Relaxed crystal structures

ZrNbCo2H6 (Amm2), relaxed in r2SCAN:
{"group": "Amm2", "cell": {"a": 4.31, "b": 3.42, "c": 10.184}, "sites": [["Zr", "2a", 0, 0, 0], ["Nb", "2b", 0.5, 0, 0.2713], ["Co", "2a", 0, 0, 0.7075], ["Co", "2b", 0.5, 0, 0.565], ["H", "2a", 0, 0, 0.213], ["H", "2b", 0.5, 0, 0.0678], ["H", "4c", 0.2588, 0, 0.4415], ["H", "4c", 0.2659, 0, 0.819]]}

NbFeCo2 (Fm-3m), relaxed in r2SCAN:
{"group": "Fm-3m", "cell": {"a": 5.936}, "sites": [["Nb", "4a", 0, 0, 0], ["Fe", "4b", 0.5, 0.5, 0.5], ["Co", "8c", 0.25, 0.25, 0.25]]}

NbCoRhAl (F-43m), relaxed in r2SCAN:
{"group": "F-43m", "cell": {"a": 6.104}, "sites": [["Nb", "4a", 0, 0, 0], ["Al", "4b", 0.5, 0.5, 0.5], ["Co", "4c", 0.25, 0.25, 0.25], ["Rh", "4d", 0.75, 0.75, 0.75]]}

NbMn2Co4Si (P4/mmm), relaxed in r2SCAN:
{"group": "P4/mmm", "cell": {"a": 4.095, "c": 5.779}, "sites": [["Nb", "1a", 0, 0, 0], ["Si", "1d", 0.5, 0.5, 0.5], ["Mn", "1c", 0.5, 0.5, 0], ["Mn", "1b", 0, 0, 0.5], ["Co", "4i", 0, 0.5, 0.2607]]}

NbFe3Co4 (Im-3m), relaxed in r2SCAN:
{"group": "Im-3m", "cell": {"a": 5.801}, "sites": [["Nb", "2a", 0, 0, 0], ["Fe", "6b", 0, 0.5, 0.5], ["Co", "8c", 0.25, 0.25, 0.25]]}

NbMn2Co4Al (P4/mmm), relaxed in r2SCAN:
{"group": "P4/mmm", "cell": {"a": 4.111, "c": 5.852}, "sites": [["Nb", "1a", 0, 0, 0], ["Al", "1d", 0.5, 0.5, 0.5], ["Mn", "1c", 0.5, 0.5, 0], ["Mn", "1b", 0, 0, 0.5], ["Co", "4i", 0, 0.5, 0.252]]}

NbFe2Co4Al (P4/mmm), relaxed in r2SCAN:
{"group": "P4/mmm", "cell": {"a": 4.141, "c": 5.744}, "sites": [["Nb", "1a", 0, 0, 0], ["Al", "1d", 0.5, 0.5, 0.5], ["Fe", "1c", 0.5, 0.5, 0], ["Fe", "1b", 0, 0, 0.5], ["Co", "4i", 0, 0.5, 0.2559]]}

NbMn2Co4Ge (P4/mmm), relaxed in r2SCAN:
{"group": "P4/mmm", "cell": {"a": 4.131, "c": 5.83}, "sites": [["Nb", "1a", 0, 0, 0], ["Ge", "1d", 0.5, 0.5, 0.5], ["Mn", "1c", 0.5, 0.5, 0], ["Mn", "1b", 0, 0, 0.5], ["Co", "4i", 0, 0.5, 0.2551]]}
